Relaxed structures: P6/mmm LaCu2(10-10) on P-421m AgYTe2(100)

6 cells of LaCu2(10-10) on 3 of AgYTe2(100), with [1-210] along [01-1]; the film is strained by +4.2% and −3.9% in the plane and +0.2% along its normal. The learned potential PET-MAD placed the film on the substrate, for up to three pairs of terminations. DFT then relaxed up to 6 Å on each side of the interface, with the rest of the substrate held and the rest of the film rigid, and the same atoms of each slab alone.

The interface (21 Ag, 48 Cu, 24 La, 42 Te and 21 Y atoms), relaxed in r2SCAN+rVV10:
156
Lattice="4.6337 7.1244 0 -9.2674 7.1244 0 0 0 53.76" pbc="T T F"
Te -1.112 2.335 7.33
Te -5.745 9.46 7.33
Te -1.112 9.46 7.33
Y -3.441 3.375 8.922
Y 1.193 3.375 8.922
Y -3.441 10.5 8.922
Ag -0.832 0.658 9.449
Ag -5.466 7.782 9.449
Ag -0.832 7.782 9.449
Te -5.755 5.102 10.264
Te -1.122 5.102 10.264
Te -5.755 12.227 10.264
Te -7.971 8.648 11.223
Te -3.337 8.648 11.223
Te 1.296 8.648 11.223
Ag -4.678 3.663 12.581
Ag -0.044 3.663 12.581
Y -5.608 7.074 12.579
Y -0.974 7.074 12.579
Y 3.659 7.074 12.579
Ag -4.678 10.788 12.581
Te -3.31 5.682 14.008
Te 1.324 5.682 14.008
Te -3.31 12.807 14.008
Te -1.324 2.12 14.686
Te -5.958 9.245 14.686
Te -1.324 9.245 14.686
Ag 0 0 16.128
Y -3.696 3.562 16.128
Y 0.937 3.562 16.128
Ag -4.634 7.124 16.128
Ag 0 7.124 16.128
Y -3.696 10.687 16.128
Te -5.958 5.004 17.57
Te -1.324 5.004 17.57
Te -5.958 12.129 17.57
Te -7.944 8.566 18.248
Te -3.31 8.566 18.248
Te 1.324 8.566 18.248
Ag -4.634 3.562 19.69
Ag 0 3.562 19.69
Y -5.571 7.124 19.69
Y -0.937 7.124 19.69
Y 3.696 7.124 19.69
Ag -4.634 10.687 19.69
Te -3.31 5.682 21.132
Te 1.324 5.682 21.132
Te -3.31 12.807 21.132
Te -1.324 2.12 21.81
Te -5.958 9.245 21.81
Te -1.324 9.245 21.81
Ag 0 0 23.252
Y -3.696 3.562 23.252
Y 0.937 3.562 23.252
Ag -4.634 7.124 23.252
Ag 0 7.124 23.252
Y -3.696 10.687 23.252
Te -5.958 5.004 24.694
Te -1.324 5.004 24.694
Te -5.958 12.129 24.694
Te -7.944 8.566 25.372
Te -3.31 8.566 25.372
Te 1.324 8.566 25.372
Ag -4.555 3.608 26.745
Y -0.932 7.079 26.811
Y 3.666 7.087 26.831
Y -5.619 7.156 26.791
Ag -4.509 10.732 26.781
Ag 0.061 3.582 26.874
Te -3.349 5.745 28.181
Te -3.292 12.847 28.205
Te 1.29 5.716 28.301
Te -1.335 9.222 28.936
Te -0.8 1.911 29.127
Te -5.726 9.226 29.111
Y -3.28 3.345 29.829
Y -3.558 10.932 30.414
Y 1.261 3.612 30.467
Ag -2.92 8.098 31.393
Te -5.412 4.868 31.474
Te 3.349 5.736 31.614
Ag -0.278 8.749 31.629
Te -1.448 5.093 31.69
Ag -5.724 7.89 31.653
Cu 1.555 7.532 32.882
Cu -3.838 6.321 33.001
Cu -2.159 10.22 33.005
Cu -0.228 3.395 33.109
Cu -7.428 9.164 33.089
Cu -4.261 11.706 33.185
La -3.466 3.343 33.983
La -0.436 0.694 34.126
La -6.527 5.833 34.323
La -1.172 7.062 34.252
La 1.986 4.627 34.394
La -4.391 9.057 34.376
Cu 1.523 7.52 35.39
Cu -1.583 9.903 35.41
Cu -0.768 3.858 35.477
Cu -3.781 6.194 35.451
Cu -7.126 8.742 35.526
Cu -4.546 12.138 35.577
Cu -1.943 2.101 36.667
Cu -4.991 4.468 36.686
Cu 0.329 5.745 36.698
Cu -8.152 6.896 36.733
Cu -2.701 8.049 36.733
Cu -5.817 10.415 36.768
La -2.314 5.076 37.949
La 3.067 6.301 37.949
La 0.009 8.681 37.943
La 0.753 2.715 37.991
La -5.412 7.396 38.017
La -3.083 10.996 38.017
Cu -1.935 2.119 39.2
Cu -5.024 4.493 39.2
Cu 0.382 5.681 39.2
Cu -8.114 6.868 39.2
Cu -2.707 8.056 39.2
Cu -5.797 10.43 39.2
Cu -0.777 3.9 40.439
Cu -3.866 6.274 40.439
Cu 1.54 7.462 40.439
Cu -6.955 8.649 40.439
Cu -1.549 9.837 40.439
Cu -4.638 12.211 40.439
La -0.391 0.931 41.678
La -3.48 3.306 41.678
La 1.926 4.493 41.678
La -6.569 5.681 41.678
La -1.163 6.868 41.678
La -4.252 9.243 41.678
Cu -0.778 3.899 42.919
Cu -3.868 6.274 42.919
Cu 1.538 7.461 42.919
Cu -6.957 8.648 42.919
Cu -1.551 9.836 42.919
Cu -4.64 12.211 42.919
Cu -1.935 2.115 44.113
Cu -5.024 4.49 44.113
Cu 0.382 5.678 44.113
Cu -8.113 6.865 44.113
Cu -2.707 8.052 44.113
Cu -5.796 10.427 44.113
La 0.764 2.703 45.35
La -2.325 5.078 45.35
La 3.081 6.266 45.35
La -5.414 7.453 45.35
La -0.008 8.64 45.35
La -3.097 11.015 45.35
Cu -1.941 2.113 46.495
Cu -5.03 4.488 46.495
Cu 0.376 5.675 46.495
Cu -8.12 6.863 46.495
Cu -2.713 8.05 46.495
Cu -5.803 10.425 46.495

The strained slab of P6/mmm LaCu2(10-10) alone (48 Cu and 24 La atoms), relaxed in r2SCAN+rVV10:
72
Lattice="4.6337 7.1244 0 -9.2674 7.1244 0 0 0 26.88" pbc="T T F"
Cu -0.34 3.437 6.739
Cu -3.895 6.254 6.742
Cu 1.562 7.502 6.742
Cu -1.996 10.309 6.737
Cu -7.392 9.101 6.767
Cu -4.211 11.781 6.766
La -3.482 3.315 7.808
La -1.168 6.88 7.84
La 1.997 4.628 7.998
La -4.335 9.128 7.998
La -0.453 0.834 8.055
La -6.511 5.789 8.054
Cu -0.806 3.956 9.047
Cu -1.528 9.804 9.047
Cu -3.772 6.193 9.143
Cu 1.44 7.565 9.143
Cu -7.021 8.709 9.133
Cu -4.58 12.169 9.133
Cu -1.989 2.21 10.32
Cu -4.974 4.423 10.321
Cu 0.33 5.733 10.319
Cu -2.663 8.027 10.32
Cu -8.116 6.876 10.374
Cu -5.801 10.44 10.36
La 0.749 2.752 11.6
La -2.305 5.09 11.601
La 3.081 6.288 11.606
La -5.413 7.472 11.606
La -0.025 8.673 11.6
La -3.08 11.008 11.602
Cu -1.938 2.133 12.817
Cu -5.027 4.508 12.817
Cu 0.379 5.695 12.817
Cu -8.116 6.882 12.817
Cu -2.71 8.07 12.817
Cu -5.799 10.445 12.817
Cu -0.779 3.914 14.056
Cu -3.868 6.289 14.056
Cu 1.538 7.476 14.056
Cu -6.957 8.664 14.056
Cu -1.552 9.851 14.056
Cu -4.641 12.226 14.056
La -0.393 0.945 15.295
La -3.482 3.32 15.295
La 1.924 4.508 15.295
La -6.571 5.695 15.295
La -1.165 6.882 15.295
La -4.254 9.257 15.295
Cu -0.781 3.913 16.535
Cu -3.87 6.288 16.535
Cu 1.536 7.475 16.535
Cu -6.959 8.663 16.535
Cu -1.553 9.85 16.535
Cu -4.642 12.225 16.535
Cu -1.937 2.13 17.73
Cu -5.026 4.505 17.73
Cu 0.38 5.692 17.73
Cu -8.115 6.879 17.73
Cu -2.709 8.067 17.73
Cu -5.798 10.441 17.73
La 0.762 2.718 18.967
La -2.327 5.093 18.967
La 3.079 6.28 18.967
La -5.416 7.467 18.967
La -0.01 8.655 18.967
La -3.099 11.03 18.967
Cu -1.944 2.127 20.112
Cu -5.033 4.502 20.112
Cu 0.373 5.69 20.112
Cu -8.122 6.877 20.112
Cu -2.716 8.064 20.112
Cu -5.805 10.439 20.112

The interface (21 Ag, 48 Cu, 24 La, 42 Te and 21 Y atoms), relaxed in r2SCAN+rVV10:
156
Lattice="4.6337 7.1244 0 -9.2674 7.1244 0 0 0 51.2" pbc="T T F"
Te -1.112 2.335 6.665
Te -5.745 9.46 6.665
Te -1.112 9.46 6.665
Y -3.441 3.375 8.257
Y 1.193 3.375 8.257
Y -3.441 10.5 8.257
Ag -0.832 0.658 8.784
Ag -5.466 7.782 8.784
Ag -0.832 7.782 8.784
Te -5.755 5.102 9.599
Te -1.122 5.102 9.599
Te -5.755 12.227 9.599
Te -7.971 8.648 10.557
Te -3.337 8.648 10.557
Te 1.296 8.648 10.557
Ag -4.678 3.663 11.916
Ag -0.044 3.663 11.916
Y -5.608 7.074 11.914
Y -0.974 7.074 11.914
Y 3.659 7.074 11.914
Ag -4.678 10.788 11.916
Te -3.31 5.682 13.343
Te 1.324 5.682 13.343
Te -3.31 12.807 13.343
Te -1.324 2.12 14.021
Te -5.958 9.245 14.021
Te -1.324 9.245 14.021
Ag 0 0 15.463
Y -3.696 3.562 15.463
Y 0.937 3.562 15.463
Ag -4.634 7.124 15.463
Ag 0 7.124 15.463
Y -3.696 10.687 15.463
Te -5.958 5.004 16.905
Te -1.324 5.004 16.905
Te -5.958 12.129 16.905
Te -7.944 8.566 17.583
Te -3.31 8.566 17.583
Te 1.324 8.566 17.583
Ag -4.634 3.562 19.025
Ag 0 3.562 19.025
Y -5.571 7.124 19.025
Y -0.937 7.124 19.025
Y 3.696 7.124 19.025
Ag -4.634 10.687 19.025
Te -3.31 5.682 20.467
Te 1.324 5.682 20.467
Te -3.31 12.807 20.467
Te -1.324 2.12 21.145
Te -5.958 9.245 21.145
Te -1.324 9.245 21.145
Ag 0 0 22.587
Y -3.696 3.562 22.587
Y 0.937 3.562 22.587
Ag -4.634 7.124 22.587
Ag 0 7.124 22.587
Y -3.696 10.687 22.587
Te -5.958 5.004 24.029
Te -1.324 5.004 24.029
Te -5.958 12.129 24.029
Te -7.944 8.566 24.707
Te -3.31 8.566 24.707
Te 1.324 8.566 24.707
Ag -4.527 10.763 26.006
Ag 0.253 3.811 26.069
Y -0.995 7.102 26.115
Ag -0.114 10.528 26.143
Y -5.595 7.144 26.201
Y 3.749 7.085 26.186
Te -3.381 5.492 27.482
Te -3.217 12.759 27.634
Te 1.288 5.979 27.691
Te -0.901 2.231 28.205
Te -5.837 9.497 28.193
Te -1.491 9.073 28.327
Ag -7.945 7.882 29.436
Y -3.478 2.997 29.509
Y 1.208 3.892 29.825
Cu -3.899 6.265 29.847
Y -3.557 10.677 29.927
Ag -0.043 7.374 30.28
Te 3.709 6.021 30.765
Te -1.655 5.047 30.921
Ag -5.263 8.189 30.942
Cu -0.746 1.798 30.973
Cu -2.562 8.03 30.981
Te -5.53 4.599 31.127
Cu -7.368 6.627 31.631
Cu -5.829 10.657 31.699
Cu -7.549 9.033 31.924
Cu 1.68 8.198 32.032
Cu 1.519 5.816 32.068
Cu -0.826 9.284 32.24
Cu -3.784 6.358 32.352
Cu 0.055 3.656 32.504
Cu -4.139 12.047 32.689
La -2.965 3.414 33.522
La -0.84 6.668 33.587
La -0.198 0.642 33.656
La -3.785 9.076 33.666
La -6.189 5.466 34.075
La 2.358 4.267 34.197
Cu 1.743 7.396 34.66
Cu -0.975 9.537 34.826
Cu -3.501 6.144 34.864
Cu -0.404 3.692 34.98
Cu -6.644 8.425 34.958
Cu -4.206 11.95 35.09
Cu -1.649 1.915 36.158
Cu -4.54 4.21 36.203
Cu 0.69 5.616 36.21
Cu -2.299 7.848 36.196
Cu -7.823 6.727 36.256
Cu -5.315 10.07 36.26
La 1.144 2.481 37.456
La -1.945 4.856 37.456
La 3.461 6.043 37.456
La -5.034 7.231 37.456
La 0.372 8.418 37.456
La -2.717 10.793 37.456
Cu -1.559 1.888 38.695
Cu -4.648 4.262 38.695
Cu 0.758 5.45 38.695
Cu -7.737 6.637 38.695
Cu -2.331 7.825 38.695
Cu -5.42 10.199 38.695
Cu -0.4 3.669 39.934
Cu -3.49 6.043 39.934
Cu 1.917 7.231 39.934
Cu -6.579 8.418 39.934
Cu -1.173 9.606 39.934
Cu -4.262 11.98 39.934
La -0.015 0.697 41.134
La -3.105 3.071 41.134
La 2.301 4.259 41.134
La -6.194 5.446 41.134
La -0.788 6.634 41.134
La -3.877 9.008 41.134
Cu -0.399 3.666 42.415
Cu -3.488 6.041 42.415
Cu 1.918 7.228 42.415
Cu -6.577 8.415 42.415
Cu -1.171 9.603 42.415
Cu -4.261 11.978 42.415
Cu -1.555 1.881 43.7
Cu -4.644 4.256 43.7
Cu 0.762 5.444 43.7
Cu -7.734 6.631 43.7
Cu -2.327 7.819 43.7
Cu -5.417 10.193 43.7
La 1.146 2.477 44.626
La -1.943 4.851 44.626
La 3.463 6.039 44.626
La -5.032 7.226 44.626
La 0.374 8.414 44.626
La -2.716 10.788 44.626

The strained slab of P6/mmm LaCu2(10-10) alone (48 Cu and 24 La atoms), relaxed in r2SCAN+rVV10:
72
Lattice="4.6337 7.1244 0 -9.2674 7.1244 0 0 0 26.88" pbc="T T F"
Cu -0.711 1.52 6.805
Cu 2.068 4.813 6.819
Cu -3.563 8.578 6.83
Cu -8.02 7.096 6.949
Cu -7.625 9.498 6.96
Cu -5.314 10.282 7.082
Cu -0.137 3.716 7.795
Cu -5.915 8.024 7.823
Cu -1.494 9.496 7.796
Cu 2.389 7.01 7.874
Cu -4.797 12.483 7.889
Cu -3.857 6.498 7.986
La -3.045 3.087 8.715
La -0.746 6.668 8.67
La -6.321 5.303 9.089
La 0.07 0.908 9.386
La 2.228 4.295 9.477
La -3.762 9.053 9.517
Cu -0.685 3.977 10.228
Cu -3.294 5.838 10.224
Cu 1.733 7.481 10.223
Cu -0.863 9.412 10.214
Cu -4.298 12.059 10.35
Cu -6.449 8.308 10.362
Cu -1.707 2.12 11.516
Cu -4.555 4.155 11.496
Cu 0.555 5.721 11.526
Cu -2.079 7.591 11.51
Cu -7.663 6.586 11.608
Cu -5.429 10.221 11.652
La 1.153 2.5 12.82
La -1.936 4.874 12.82
La 3.47 6.062 12.82
La -5.025 7.249 12.82
La 0.381 8.437 12.82
La -2.708 10.811 12.82
Cu -1.55 1.906 14.059
Cu -4.639 4.281 14.059
Cu 0.767 5.468 14.059
Cu -7.728 6.655 14.059
Cu -2.322 7.843 14.059
Cu -5.411 10.218 14.059
Cu -0.391 3.687 15.299
Cu -3.48 6.062 15.299
Cu 1.926 7.249 15.299
Cu -6.569 8.437 15.299
Cu -1.164 9.624 15.299
Cu -4.253 11.999 15.299
La -0.006 0.715 16.499
La -3.095 3.09 16.499
La 2.311 4.277 16.499
La -6.185 5.465 16.499
La -0.779 6.652 16.499
La -3.868 9.027 16.499
Cu -0.39 3.684 17.779
Cu -3.479 6.059 17.779
Cu 1.927 7.246 17.779
Cu -6.568 8.434 17.779
Cu -1.162 9.621 17.779
Cu -4.252 11.996 17.779
Cu -1.546 1.9 19.064
Cu -4.635 4.275 19.064
Cu 0.771 5.462 19.064
Cu -7.724 6.649 19.064
Cu -2.318 7.837 19.064
Cu -5.407 10.212 19.064
La 1.155 2.495 19.991
La -1.934 4.87 19.991
La 3.472 6.057 19.991
La -5.023 7.245 19.991
La 0.383 8.432 19.991
La -2.707 10.807 19.991

The interface (21 Ag, 48 Cu, 24 La, 42 Te and 21 Y atoms), relaxed in r2SCAN+rVV10:
156
Lattice="4.6337 7.1244 0 -9.2674 7.1244 0 0 0 53.76" pbc="T T F"
Te -1.112 2.335 7.265
Te -5.745 9.46 7.265
Te -1.112 9.46 7.265
Y -3.441 3.375 8.857
Y 1.193 3.375 8.857
Y -3.441 10.5 8.857
Ag -0.832 0.658 9.385
Ag -5.466 7.782 9.385
Ag -0.832 7.782 9.385
Te -5.755 5.102 10.2
Te -1.122 5.102 10.2
Te -5.755 12.227 10.2
Te -7.971 8.648 11.158
Te -3.337 8.648 11.158
Te 1.296 8.648 11.158
Ag -4.678 3.663 12.516
Ag -0.044 3.663 12.516
Y -5.608 7.074 12.515
Y -0.974 7.074 12.515
Y 3.659 7.074 12.515
Ag -4.678 10.788 12.516
Te -3.31 5.682 13.943
Te 1.324 5.682 13.943
Te -3.31 12.807 13.943
Te -1.324 2.12 14.621
Te -5.958 9.245 14.621
Te -1.324 9.245 14.621
Ag 0 0 16.063
Y -3.696 3.562 16.063
Y 0.937 3.562 16.063
Ag -4.634 7.124 16.063
Ag 0 7.124 16.063
Y -3.696 10.687 16.063
Te -5.958 5.004 17.505
Te -1.324 5.004 17.505
Te -5.958 12.129 17.505
Te -7.944 8.566 18.183
Te -3.31 8.566 18.183
Te 1.324 8.566 18.183
Ag -4.634 3.562 19.625
Ag 0 3.562 19.625
Y -5.571 7.124 19.625
Y -0.937 7.124 19.625
Y 3.696 7.124 19.625
Ag -4.634 10.687 19.625
Te -3.31 5.682 21.067
Te 1.324 5.682 21.067
Te -3.31 12.807 21.067
Te -1.324 2.12 21.746
Te -5.958 9.245 21.746
Te -1.324 9.245 21.746
Ag 0 0 23.188
Y -3.696 3.562 23.188
Y 0.937 3.562 23.188
Ag -4.634 7.124 23.188
Ag 0 7.124 23.188
Y -3.696 10.687 23.188
Te -5.958 5.004 24.63
Te -1.324 5.004 24.63
Te -5.958 12.129 24.63
Te -7.944 8.566 25.308
Te -3.31 8.566 25.308
Te 1.324 8.566 25.308
Ag -4.482 3.643 26.724
Ag -0.016 3.568 26.737
Y -5.582 7.065 26.731
Y 3.697 7.129 26.668
Y -0.981 7.141 26.773
Ag -4.563 10.686 26.784
Te 1.355 5.752 28.081
Te -3.323 5.762 28.237
Te -3.389 12.863 28.171
Te -1.284 2.013 28.893
Te -5.783 8.984 29.044
Te -1.111 9.297 28.973
Y 1.065 3.477 29.886
Y -3.534 10.702 30.114
Y -3.28 3.691 30.416
Ag 0.917 7.819 30.502
Ag -3.288 7.77 30.998
Te -0.804 5.554 31.414
Ag 0.32 0.831 31.623
Te -5.812 5.139 31.596
Te -6.095 11.539 31.793
La -6.022 8.348 32.789
La -0.953 9.122 32.902
La 2.201 7.12 33.306
La -0.005 3.321 33.58
La -3.184 5.817 33.559
La -3.635 11.945 33.686
Cu -2.942 2.935 34.284
Cu -8.831 7.611 34.351
Cu -3.551 8.834 34.362
Cu -0.389 6.357 34.55
Cu -6.509 11.177 34.5
Cu -5.652 5.079 34.603
Cu -4.881 7.182 35.575
Cu 0.607 8.305 35.604
Cu -7.473 9.219 35.609
Cu -2.089 10.318 35.637
Cu -1.574 4.536 35.73
Cu 3.814 5.932 35.697
La -1.168 1.629 36.904
La 1.177 5.173 36.938
La -1.985 7.521 36.903
La -4.936 10.01 36.901
La -4.225 4.014 36.987
La -7.338 6.41 36.96
Cu -4.692 7.034 38.09
Cu 0.75 8.171 38.095
Cu -7.674 9.326 38.1
Cu -2.253 10.496 38.113
Cu -1.509 4.582 38.17
Cu -5.434 12.948 38.155
Cu -2.696 2.822 39.375
Cu -5.786 5.197 39.375
Cu -0.38 6.385 39.375
Cu -8.875 7.572 39.375
Cu -3.469 8.759 39.375
Cu -6.558 11.134 39.375
La 0.006 3.416 40.614
La -3.083 5.791 40.614
La 2.323 6.978 40.614
La -6.172 8.166 40.614
La -0.766 9.353 40.614
La -3.855 11.728 40.614
Cu -2.696 2.822 41.853
Cu -5.786 5.197 41.853
Cu -0.38 6.385 41.853
Cu -8.875 7.572 41.853
Cu -3.469 8.759 41.853
Cu -6.558 11.134 41.853
Cu -1.538 4.603 43.078
Cu -4.627 6.978 43.078
Cu 0.779 8.165 43.078
Cu -7.716 9.352 43.078
Cu -2.31 10.54 43.078
Cu -5.399 12.915 43.078
La -1.147 1.638 44.315
La -4.236 4.013 44.315
La 1.17 5.2 44.315
La -7.325 6.387 44.315
La -1.919 7.575 44.315
La -5.008 9.95 44.315
Cu -1.538 4.601 45.527
Cu -4.628 6.976 45.527
Cu 0.778 8.163 45.527
Cu -7.717 9.351 45.527
Cu -2.311 10.538 45.527
Cu -5.4 12.913 45.527
Cu -2.695 2.819 46.583
Cu -5.784 5.194 46.583
Cu -0.378 6.381 46.583
Cu -8.873 7.569 46.583
Cu -3.467 8.756 46.583
Cu -6.556 11.131 46.583

The strained slab of P6/mmm LaCu2(10-10) alone (48 Cu and 24 La atoms), relaxed in r2SCAN+rVV10:
72
Lattice="4.6337 7.1244 0 -9.2674 7.1244 0 0 0 26.88" pbc="T T F"
La 0.002 3.435 6.846
La -3.087 5.809 6.846
La 2.319 6.997 6.846
La -6.176 8.184 6.846
La -0.77 9.372 6.846
La -3.859 11.747 6.846
Cu -2.7 2.841 7.812
Cu -5.79 5.216 7.812
Cu -0.384 6.404 7.812
Cu -8.879 7.591 7.812
Cu -3.473 8.778 7.812
Cu -6.562 11.153 7.812
Cu -1.542 4.623 9.091
Cu -4.631 6.998 9.091
Cu 0.774 8.185 9.091
Cu -7.721 9.372 9.091
Cu -2.315 10.56 9.091
Cu -5.404 12.935 9.091
La -1.156 1.656 10.351
La -4.245 4.03 10.351
La 1.161 5.218 10.351
La -7.335 6.405 10.351
La -1.929 7.593 10.351
La -5.018 9.967 10.351
Cu -1.542 4.626 11.574
Cu -4.631 7.001 11.574
Cu 0.775 8.189 11.574
Cu -7.721 9.376 11.574
Cu -2.315 10.563 11.574
Cu -5.404 12.938 11.574
Cu -2.7 2.846 12.8
Cu -5.79 5.221 12.8
Cu -0.384 6.408 12.8
Cu -8.879 7.596 12.8
Cu -3.473 8.783 12.8
Cu -6.562 11.158 12.8
La 0.003 3.44 14.039
La -3.087 5.814 14.039
La 2.319 7.002 14.039
La -6.176 8.189 14.039
La -0.77 9.377 14.039
La -3.859 11.751 14.039
Cu -2.7 2.846 15.278
Cu -5.79 5.221 15.278
Cu -0.384 6.408 15.278
Cu -8.879 7.596 15.278
Cu -3.473 8.783 15.278
Cu -6.562 11.158 15.278
Cu -1.541 4.626 16.503
Cu -4.631 7.001 16.503
Cu 0.775 8.188 16.503
Cu -7.72 9.376 16.503
Cu -2.314 10.563 16.503
Cu -5.403 12.938 16.503
La -1.151 1.661 17.74
La -4.24 4.036 17.74
La 1.166 5.223 17.74
La -7.329 6.411 17.74
La -1.923 7.598 17.74
La -5.012 9.973 17.74
Cu -1.542 4.624 18.952
Cu -4.632 6.999 18.952
Cu 0.774 8.187 18.952
Cu -7.721 9.374 18.952
Cu -2.315 10.561 18.952
Cu -5.404 12.936 18.952
Cu -2.699 2.843 20.007
Cu -5.788 5.218 20.007
Cu -0.382 6.405 20.007
Cu -8.877 7.592 20.007
Cu -3.471 8.78 20.007
Cu -6.56 11.155 20.007
